Relaxed structures from a DFT study of the aqueous cleavage of the Si-Si bond of Si(OH)F2-SiH3 (a cluster model of silicon) by HF2⁻; 3 further explicit waters

They can include metastable forms and fragments. Learned potentials proposed many of the starting structures.

The reactants' complex (4 F, 11 H, 4 O and 2 Si atoms, charge -1, singlet), relaxed in B3LYP-D4 in a continuum of water:
21
pbc="F F F"
O -2.1 0.489 -0.69
Si -2.108 -0.901 0.107
F -1.099 -1.963 -0.604
F -3.559 -1.558 -0.161
Si -1.649 -0.852 2.396
F 2.488 -0.14 1.153
F 1.431 1.879 1.307
O 1.356 0.745 -2.752
O 1.766 -1.381 -1.086
O -0.106 2.079 -0.858
H -1.295 1.126 -0.721
H -0.253 -0.395 2.594
H -2.59 0.091 3.05
H -1.823 -2.214 2.96
H 1.961 0.87 1.242
H 1.561 -0.048 -2.193
H 2.218 1.133 -2.967
H 0.871 -1.723 -0.932
H 2.024 -0.952 -0.233
H 0.453 1.678 -1.57
H 0.453 2.038 -0.043

The products' complex (4 F, 11 H, 4 O and 2 Si atoms, charge -1, singlet), relaxed in B3LYP-D4 in a continuum of water:
21
pbc="F F F"
O 0.051 0.868 0.583
Si 0.813 2.335 0.57
F 1.989 1.737 1.629
F 1.994 2.706 -0.507
Si 1.489 -0.845 -1.922
F 0.44 3.5 1.664
F -0.333 2.998 -0.498
O 0.294 -1.486 1.851
O -2 -2.259 0.544
O -2.21 0.169 -0.732
H 0.452 -1.724 -1.337
H 2.514 -0.516 -0.904
H 2.145 -1.56 -3.048
H 0.869 0.396 -2.443
H -2.223 -0.727 -0.311
H 0.158 -1.35 2.8
H -1.762 -2.967 -0.073
H -1.168 -2.069 1.047
H -3.018 0.605 -0.423
H -0.78 0.764 0.055
H 0.288 -0.576 1.454

An intermediate (4 F, 11 H, 4 O and 2 Si atoms, charge -1, singlet), relaxed in B3LYP-D4 in a continuum of water:
21
pbc="F F F"
O -1.074 -1.773 1.058
Si -1.796 -1.219 -0.361
F -3.247 -0.812 0.494
F -0.357 -1.663 -1.225
Si -1.673 1.004 -1.11
F 1.292 1.397 2.161
F -2.626 -2.364 -1.208
O 2.203 -0.67 -0.928
O 1.432 -0.935 1.662
O 2.116 2.065 -0.399
H -1.647 -1.696 1.835
H -0.606 1.263 -2.114
H -1.416 1.906 0.049
H -2.966 1.438 -1.711
H 1.773 1.972 0.515
H 1.846 -0.929 0.757
H 0.514 -1.277 1.497
H 1.335 0.363 1.97
H 2.15 0.313 -0.88
H 1.442 2.579 -0.869
H 1.308 -0.963 -1.192

An intermediate (4 F, 11 H, 4 O and 2 Si atoms, charge -1, singlet), relaxed in B3LYP-D4 in a continuum of water:
21
pbc="F F F"
O -0.721 -1.554 1.442
Si -1.432 -0.263 0.174
F -2.466 0.243 1.428
F -0.284 -0.922 -0.957
Si -2.19 1.311 -1.435
F -0.191 0.756 0.812
F -2.526 -1.504 -0.241
O 2.436 -0.699 -0.793
O 1.881 -1.69 1.69
O 2.014 2.003 -0.162
H -1.025 -2.458 1.262
H -1.124 2.274 -1.863
H -3.33 2.178 -0.999
H -2.659 0.678 -2.709
H 1.156 1.656 0.165
H 2.215 -1.319 0.832
H 0.287 -1.595 1.544
H 2.2 -1.083 2.375
H 2.488 0.272 -0.648
H 1.785 2.55 -0.928
H 1.484 -0.833 -0.988

An intermediate (4 F, 11 H, 4 O and 2 Si atoms, charge -1, singlet), relaxed in B3LYP-D4 in a continuum of water:
21
pbc="F F F"
O 1.275 -0.896 0.213
Si 2.682 -1.44 0.998
F 1.992 -2.964 1.071
F 3.293 0.113 0.882
Si -2.172 2.533 0.333
F 2.822 -1.401 2.62
F 3.949 -2.027 0.158
O -0.746 -2.207 -0.394
O -2.044 -0.239 -1.654
O 0.812 1.397 -0.664
H 0.444 -1.512 -0.029
H -2.447 2.329 1.817
H -1.83 4.017 0.381
H -3.617 2.674 -0.128
H -1.952 0.577 -1.094
H -0.546 -2.906 -1.038
H 1.124 0.091 -0.125
H -3 -0.356 -1.766
H 1.38 2.082 -0.274
H -0.13 1.662 -0.419
H -1.288 -1.527 -0.887

An intermediate (4 F, 11 H, 4 O and 2 Si atoms, charge -1, singlet), relaxed in B3LYP-D4 in a continuum of water:
21
pbc="F F F"
O -1.267 0.222 0.008
Si -1.501 1.873 -0.041
F -0.24 2.895 -0.232
F -1.262 1.933 1.646
Si 0.175 -1.807 -2.65
F -2.979 2.533 0.174
F -1.746 1.853 -1.709
O 0.941 1.068 3.012
O 2.101 -1.895 0.022
O 0.344 -1.021 1.615
H -1.265 -0.237 -0.858
H -0.432 -3.029 -3.333
H -1.169 -1.141 -2.313
H 0.436 -0.994 -3.915
H -0.331 -0.571 1
H 1.759 1.518 2.75
H 2.822 -1.256 -0.11
H 1.586 -1.895 -0.859
H 0.698 -0.265 2.202
H 1.114 -1.365 0.995
H 0.217 1.583 2.596
